Relaxed structures: I4/m XeIF7(001) on Fm-3m SrO(100)

1 cell of XeIF7(001) on 4 of SrO(100), with [010] along [011]; the film is strained by −1.8% and −1.8% in the plane and +1.3% along its normal. The learned potential PET-MAD placed the film on the substrate, for up to three pairs of terminations. DFT then relaxed up to 6 Å on each side of the interface, with the rest of the substrate held and the rest of the film rigid, and the same atoms of each slab alone.

The strained slab of I4/m XeIF7(001) alone (56 F, 8 I and 8 Xe atoms), relaxed in r2SCAN+rVV10:
72
Lattice="7.2816 0 0 0 7.2816 0 0 0 38.4" pbc="T T F"
F 1.796 7.227 7.109
F 7.269 0.522 8.663
F 2.362 1.746 8.655
F 1.217 5.43 8.654
F 3.584 6.654 8.656
I 1.787 7.23 8.936
F 3.577 0.765 11.213
F 0.983 1.744 11.216
Xe 1.791 3.599 11.212
F 2.593 5.454 11.228
F 0.007 6.443 11.218
Xe 5.433 7.245 11.211
F 5.443 3.565 12.456
I 1.804 7.24 13.402
F 7.277 0.432 13.734
F 2.278 1.771 13.719
F 3.613 6.763 13.737
F 1.334 5.433 13.756
F 4.965 1.775 13.989
F 7.248 3.105 13.98
F 3.63 4.062 13.985
F 5.913 5.394 13.979
I 5.44 3.585 14.314
F 1.799 7.262 15.254
F 3.666 2.854 16.534
Xe 1.798 3.605 16.519
F 7.218 4.36 16.507
F 4.674 5.383 16.524
F 6.201 1.82 16.57
Xe 5.408 7.249 16.558
F 1.801 7.212 17.808
I 5.435 3.618 18.752
F 4.843 1.822 19.065
F 7.23 3.014 19.06
F 3.65 4.205 19.071
F 6.024 5.408 19.06
F 0.02 0.586 19.317
F 2.403 1.735 19.348
F 1.19 5.438 19.345
F 3.597 6.652 19.36
I 1.799 7.226 19.649
F 5.44 3.621 20.589
F 3.577 0.719 21.842
F 1.034 1.742 21.859
Xe 1.768 3.608 21.893
F 2.56 5.46 21.905
F 0.025 6.495 21.869
Xe 5.438 7.246 21.855
F 5.441 3.571 23.143
I 1.794 7.258 24.087
F 7.256 0.453 24.424
F 2.282 1.799 24.403
F 1.315 5.443 24.431
F 3.618 6.787 24.407
F 4.96 1.78 24.718
F 7.26 3.136 24.7
F 3.618 4.087 24.675
F 5.907 5.422 24.66
I 5.435 3.607 25.011
F 1.805 7.271 25.968
F 6.283 1.809 27.227
F 3.663 2.788 27.232
Xe 1.812 3.615 27.217
F 7.248 4.445 27.219
F 4.619 5.397 27.227
Xe 5.461 7.243 27.229
I 5.444 3.588 29.559
F 7.272 3.078 29.834
F 5.959 5.411 29.842
F 4.932 1.76 29.853
F 3.627 4.111 29.859
F 5.459 3.594 31.411
